Relaxed surfaces of Bi4InS7 (Cm)

Miller indices refer to the conventional cell with roughly a = 13.3 Å, b = 4.0 Å, c = 12.0 Å, beta = 104.6°. A slab's termination, or an adsorbate's site, needn't be the most stable one. Unless it was free, the lattice is the bulk crystal's, which may come from another functional.

A (001) slab (4 Bi, 1 In and 7 S atoms), relaxed in r2SCAN+rVV10 with the first 4 atoms held:
12
Lattice="4.0051 0 0 -2.0026 6.5266 0 0 0 24.1488" pbc="T T F"
S 2.003 2.044 10.274
Bi 0 3.635 11.991
S 2.003 5.432 12.212
S 2.003 1.652 13.749
S 0 1.483 7.124
Bi 2.003 3.139 7.818
S 0 4.758 9.323
Bi 0 0.169 9.612
In 2.003 6.408 14.591
S 0 4.716 15.024
Bi 2.003 2.76 16.069
S 0 1.106 16.824

A (001) slab (4 Bi, 1 In and 7 S atoms), relaxed in r2SCAN+rVV10 with the first 3 atoms held:
12
Lattice="4.0051 0 0 -2.0026 6.5266 0 0 0 24.0916" pbc="T T F"
Bi 2.003 6.378 11.316
S 0 4.625 12.158
S 0 1.411 13.818
S 0 2.447 7.303
Bi 2.003 0.789 7.788
S 2.003 5.232 8.904
In 0 3.567 9.72
S 2.003 1.768 10.388
Bi 2.003 3.397 14.492
S 0 4.862 15.716
Bi 0 0.403 16.183
S 2.003 2.137 16.811

A (201) slab (24 Bi, 6 In and 42 S atoms), relaxed in r2SCAN+rVV10 with the first 28 atoms held:
72
Lattice="8.0102 0 0 -2.0026 15.0737 0 0 0 29.2282" pbc="T T F"
In 0 6.973 12.144
In 4.005 6.973 12.144
S 0 14.026 12.171
S 4.005 14.026 12.171
S 2.003 8.677 12.796
S 6.008 8.677 12.796
Bi 0 11.306 13.132
Bi 4.005 11.306 13.132
S 0 2.648 13.238
S 4.005 2.648 13.238
Bi 2.003 15.062 13.906
Bi 6.008 15.062 13.906
S 0 6.013 14.566
S 4.005 6.013 14.566
S 2.003 12.322 14.631
S 6.008 12.322 14.631
Bi 2.003 3.412 14.956
Bi 6.008 3.412 14.956
Bi 2.003 7.801 15.331
Bi 6.008 7.801 15.331
S 2.003 0.773 15.718
S 6.008 0.773 15.718
S 0 9.735 16.044
S 4.005 9.735 16.044
S 0 3.247 17.085
S 4.005 3.247 17.085
In 2.003 11.268 17.057
In 6.008 11.268 17.057
In 2.009 2.669 6.902
S 6.008 9.592 7.326
S 0.056 4.611 7.976
S 3.95 4.62 7.974
S -0.001 13.327 8.199
S 4.007 13.314 8.201
Bi 2.001 6.293 8.701
Bi 6.01 7.075 8.658
Bi 0.166 10.641 8.669
Bi 3.844 10.639 8.683
S 5.998 1.656 9.51
S 2.012 1.678 9.621
S 0.062 8.112 9.878
S 3.943 8.101 9.879
Bi 2.005 13.911 9.887
Bi 6.004 13.844 9.959
Bi -0.079 3.267 10.238
Bi 4.082 3.277 10.241
S 2 11.421 10.813
S 6.004 11.416 10.901
S 1.999 5.398 11.219
S 6.013 5.512 11.151
S 0.008 12.923 17.695
S 4 12.968 17.741
S 2.011 6.98 18.011
S 6.031 6.972 18.175
Bi -0.007 0.649 18.314
Bi 4.022 0.671 18.282
Bi 2.004 4.527 18.864
Bi 6.011 4.234 19.018
S 5.965 10.281 19.327
S 2.056 10.324 19.391
S 2.014 1.684 19.699
S 6.004 1.598 19.816
Bi 4.217 7.7 19.939
Bi -0.222 7.678 20.006
Bi 0.009 12.189 20.16
Bi 3.977 12.177 20.186
S 3.972 5.105 20.631
S 1.949 14.02 20.594
S 6.066 14.039 20.581
S 0.036 5.089 20.65
S 5.993 7.836 21.831
In 1.979 0.403 22.187

A (101) slab (12 Bi, 3 In and 21 S atoms), relaxed in r2SCAN+rVV10 with the first 15 atoms held:
36
Lattice="4.0051 0 0 0 19.9828 0 0 0 26.6823" pbc="T T F"
S 0 2.458 11.062
S 0 6.046 11.522
Bi 2.003 7.968 11.824
S 0 10.017 12.039
Bi 0 0.044 12.363
Bi 2.003 3.621 12.539
Bi 2.003 16.196 12.537
In 2.003 11.753 12.645
S 0 13.565 12.858
S 0 17.55 13.74
S 2.003 1.25 13.927
S 0 3.985 14.643
S 2.003 7.83 14.769
S 2.003 11.418 15.228
Bi 0 13.34 15.531
S 0 12.874 7.189
S 2.003 16.899 7.212
Bi 2.003 14.294 8.278
In 0 6.349 8.747
Bi 0 17.711 8.836
S 2.003 8.504 9.178
Bi 0 10.688 9.271
S 2.003 12.265 10.163
S 0 15.554 10.238
S 2.003 18.503 10.927
S 2.003 15.344 15.414
Bi 2.003 5.216 16.193
Bi 0 8.688 16.217
In 0 17.12 16.244
S 2.003 18.883 16.518
Bi 0 1.563 16.771
S 0 6.553 17.663
S 2.003 3.02 17.795
S 0 16.532 18.597
S 0 0.457 19.139
Bi 2.003 18.512 19.072

A (100) slab (16 Bi, 4 In and 28 S atoms), relaxed in r2SCAN+rVV10 with the first 18 atoms held:
48
Lattice="8.0102 0 0 0 11.8454 0 0 0 26.9657" pbc="T T F"
S 0 2.592 11.603
S 4.005 2.592 11.603
In 0 6.981 12.401
In 4.005 6.981 12.401
S 2.003 11.703 13.081
S 6.008 11.703 13.081
Bi 2.003 2.575 13.483
Bi 6.008 2.575 13.483
S 2.003 8.261 13.702
S 6.008 8.261 13.702
S 0 5.104 14.206
S 4.005 5.104 14.206
Bi 0 10.514 15.098
Bi 4.005 10.514 15.098
S 0 1.542 15.351
S 4.005 1.542 15.351
Bi 2.003 6.413 15.645
Bi 6.008 6.413 15.645
Bi 0 1.098 7.672
S 1.817 3.282 7.708
S 6.194 3.282 7.708
S 4.005 6.476 7.708
S 0 6.681 7.659
Bi 4.005 4.25 9.071
Bi 0 4.526 9.123
Bi 2.029 7.935 9.064
Bi 5.981 7.935 9.064
S 1.829 11.686 9.057
S 6.181 11.686 9.057
S 0 8.868 10.736
S 2.059 5.957 10.833
S 5.951 5.957 10.833
S 4.005 8.969 10.781
Bi 0 11.66 11.06
Bi 4.005 11.774 11.128
S 0 7.989 16.815
S 4.005 8.049 16.771
S 1.979 10.832 16.87
S 6.032 10.832 16.87
Bi 2.124 1.772 17.581
Bi 5.886 1.772 17.581
S 2.059 4.544 17.909
S 5.951 4.544 17.909
In 2.028 8.727 18.727
In 5.982 8.727 18.727
S 4.005 1.264 19.268
S 0 1.737 19.394
Bi 0 4.346 19.369
